Relaxed crystal structures

SrMgGe (P4/nmm), relaxed in r2SCAN:
{"group": "P4/nmm", "origin": 2, "cell": {"a": 4.554, "c": 7.568}, "sites": [["Mg", "2a", 0.75, 0.25, 0], ["Sr", "2c", 0.25, 0.25, 0.6594], ["Ge", "2c", 0.25, 0.25, 0.2193]]}

BaLa3Sc2Mg2Ge4H3 (P4/nmm), relaxed in r2SCAN:
{"group": "P4/nmm", "origin": 2, "cell": {"a": 4.371, "c": 33.458}, "sites": [["H", "2a", 0.75, 0.25, 0], ["La", "2c", 0.25, 0.25, 0.0353], ["Ge", "2c", 0.25, 0.25, 0.928], ["Sc", "4f", 0.75, 0.25, 0.1271], ["Ge", "2c", 0.25, 0.25, 0.8175], ["La", "2c", 0.25, 0.25, 0.2182], ["H", "4f", 0.75, 0.25, 0.2531], ["La", "2c", 0.25, 0.25, 0.7127], ["Ge", "2c", 0.25, 0.25, 0.3239], ["Mg", "4f", 0.75, 0.25, 0.3745], ["Ge", "2c", 0.25, 0.25, 0.5746], ["Ba", "2c", 0.25, 0.25, 0.4598]]}

SrLa3Sc2Mg2Ge4H3 (P4/nmm), relaxed in r2SCAN:
{"group": "P4/nmm", "origin": 2, "cell": {"a": 4.353, "c": 33.005}, "sites": [["H", "2a", 0.75, 0.25, 0], ["La", "2c", 0.25, 0.25, 0.0361], ["Ge", "2c", 0.25, 0.25, 0.9267], ["Sc", "4f", 0.75, 0.25, 0.1293], ["Ge", "2c", 0.25, 0.25, 0.8143], ["La", "2c", 0.25, 0.25, 0.2217], ["H", "4f", 0.75, 0.25, 0.2575], ["La", "2c", 0.25, 0.25, 0.7077], ["Ge", "2c", 0.25, 0.25, 0.3298], ["Mg", "4f", 0.75, 0.25, 0.3811], ["Ge", "2c", 0.25, 0.25, 0.5663], ["Sr", "2c", 0.25, 0.25, 0.4621]]}

SrTb3Sc2Mg2Ge4H3 (P4/nmm), relaxed in r2SCAN:
{"group": "P4/nmm", "origin": 2, "cell": {"a": 4.216, "c": 32.001}, "sites": [["H", "2a", 0.75, 0.25, 0], ["Tb", "2c", 0.25, 0.25, 0.0335], ["Ge", "2c", 0.25, 0.25, 0.9317], ["Sc", "4f", 0.75, 0.25, 0.1265], ["Ge", "2c", 0.25, 0.25, 0.8146], ["Tb", "2c", 0.25, 0.25, 0.2186], ["H", "4f", 0.75, 0.25, 0.2523], ["Tb", "2c", 0.25, 0.25, 0.7164], ["Ge", "2c", 0.25, 0.25, 0.3204], ["Mg", "4f", 0.75, 0.25, 0.3743], ["Ge", "2c", 0.25, 0.25, 0.5703], ["Sr", "2c", 0.25, 0.25, 0.46]]}

BaSrLa6Sc4Mg4Ge8H6 (P4mm), relaxed in r2SCAN:
{"group": "P4mm", "cell": {"a": 4.362, "c": 33.301}, "sites": [["H", "2c", 0.5, 0, 0], ["La", "1a", 0, 0, 0.0357], ["Ge", "1b", 0.5, 0.5, 0.0725], ["Sc", "2c", 0.5, 0, 0.1279], ["Ge", "1b", 0.5, 0.5, 0.1836], ["La", "1a", 0, 0, 0.2196], ["H", "2c", 0.5, 0, 0.2547], ["La", "1b", 0.5, 0.5, 0.2892], ["Ge", "1a", 0, 0, 0.326], ["Mg", "2c", 0.5, 0, 0.3769], ["Ge", "1b", 0.5, 0.5, 0.428], ["Ba", "1a", 0, 0, 0.4625], ["Sr", "1b", 0.5, 0.5, 0.5428], ["Ge", "1a", 0, 0, 0.5705], ["Mg", "2c", 0.5, 0, 0.623], ["Ge", "1b", 0.5, 0.5, 0.6736], ["La", "1a", 0, 0, 0.7109], ["H", "2c", 0.5, 0, 0.7452], ["La", "1b", 0.5, 0.5, 0.7806], ["Ge", "1a", 0, 0, 0.8162], ["Sc", "2c", 0.5, 0, 0.8721], ["Ge", "1a", 0, 0, 0.9274], ["La", "1b", 0.5, 0.5, 0.9644]]}

BaCaLa6Sc4Mg4Ge8H6 (P4mm), relaxed in r2SCAN:
{"group": "P4mm", "cell": {"a": 4.348, "c": 33.246}, "sites": [["H", "2c", 0.5, 0, 0], ["La", "1a", 0, 0, 0.036], ["Ge", "1b", 0.5, 0.5, 0.0728], ["Sc", "2c", 0.5, 0, 0.1284], ["Ge", "1b", 0.5, 0.5, 0.1843], ["La", "1a", 0, 0, 0.2204], ["H", "2c", 0.5, 0, 0.2557], ["La", "1b", 0.5, 0.5, 0.2906], ["Ge", "1a", 0, 0, 0.3272], ["Mg", "2c", 0.5, 0, 0.3786], ["Ge", "1b", 0.5, 0.5, 0.4294], ["Ba", "1a", 0, 0, 0.4649], ["Ca", "1b", 0.5, 0.5, 0.5457], ["Ge", "1a", 0, 0, 0.5682], ["Mg", "2c", 0.5, 0, 0.6215], ["Ge", "1b", 0.5, 0.5, 0.672], ["La", "1a", 0, 0, 0.7096], ["H", "2c", 0.5, 0, 0.744], ["La", "1b", 0.5, 0.5, 0.7801], ["Ge", "1a", 0, 0, 0.8154], ["Sc", "2c", 0.5, 0, 0.8715], ["Ge", "1a", 0, 0, 0.927], ["La", "1b", 0.5, 0.5, 0.9643]]}

BaCa3La6Sc4Mg6Ge10H6 (P4mm), relaxed in r2SCAN:
{"group": "P4mm", "cell": {"a": 4.355, "c": 40.547}, "sites": [["H", "2c", 0.5, 0, 0], ["La", "1a", 0, 0, 0.0293], ["Ge", "1b", 0.5, 0.5, 0.0596], ["Sc", "2c", 0.5, 0, 0.1052], ["Ge", "1b", 0.5, 0.5, 0.1509], ["La", "1a", 0, 0, 0.1803], ["H", "2c", 0.5, 0, 0.2094], ["La", "1b", 0.5, 0.5, 0.2379], ["Ge", "1a", 0, 0, 0.2682], ["Mg", "2c", 0.5, 0, 0.3101], ["Ge", "1b", 0.5, 0.5, 0.3521], ["Ba", "1a", 0, 0, 0.3804], ["Ca", "1b", 0.5, 0.5, 0.4457], ["Ge", "1a", 0, 0, 0.4651], ["Mg", "2c", 0.5, 0, 0.5084], ["Ge", "1b", 0.5, 0.5, 0.5504], ["Ca", "1a", 0, 0, 0.5716], ["Ca", "1b", 0.5, 0.5, 0.6277], ["Ge", "1a", 0, 0, 0.6469], ["Mg", "2c", 0.5, 0, 0.6899], ["Ge", "1b", 0.5, 0.5, 0.7316], ["La", "1a", 0, 0, 0.7622], ["H", "2c", 0.5, 0, 0.7905], ["La", "1b", 0.5, 0.5, 0.8197], ["Ge", "1a", 0, 0, 0.849], ["Sc", "2c", 0.5, 0, 0.8948], ["Ge", "1a", 0, 0, 0.9403], ["La", "1b", 0.5, 0.5, 0.9706]]}

BaCa3La6Sc4Mg6Ge10H6 (P4mm), relaxed in r2SCAN:
{"group": "P4mm", "cell": {"a": 4.362, "c": 40.178}, "sites": [["La", "1a", 0, 0, 0.0306], ["Ge", "1b", 0.5, 0.5, 0.0541], ["H", "1a", 0, 0, 0.0972], ["Sc", "2c", 0.5, 0, 0.1031], ["Ge", "1b", 0.5, 0.5, 0.1488], ["La", "1a", 0, 0, 0.1811], ["H", "2c", 0.5, 0, 0.2087], ["La", "1b", 0.5, 0.5, 0.2373], ["Ge", "1a", 0, 0, 0.2672], ["Mg", "2c", 0.5, 0, 0.3098], ["Ge", "1b", 0.5, 0.5, 0.3516], ["Ba", "1a", 0, 0, 0.3803], ["Ca", "1b", 0.5, 0.5, 0.4461], ["Ge", "1a", 0, 0, 0.4658], ["Mg", "2c", 0.5, 0, 0.5094], ["Ge", "1b", 0.5, 0.5, 0.5517], ["Ca", "1a", 0, 0, 0.5729], ["Ca", "1b", 0.5, 0.5, 0.6293], ["Ge", "1a", 0, 0, 0.6491], ["Mg", "2c", 0.5, 0, 0.6922], ["Ge", "1b", 0.5, 0.5, 0.7343], ["La", "1a", 0, 0, 0.7648], ["H", "2c", 0.5, 0, 0.7931], ["La", "1b", 0.5, 0.5, 0.8211], ["Ge", "1a", 0, 0, 0.8527], ["Sc", "2c", 0.5, 0, 0.8987], ["H", "1b", 0.5, 0.5, 0.9045], ["Ge", "1a", 0, 0, 0.9476], ["La", "1b", 0.5, 0.5, 0.9711]]}
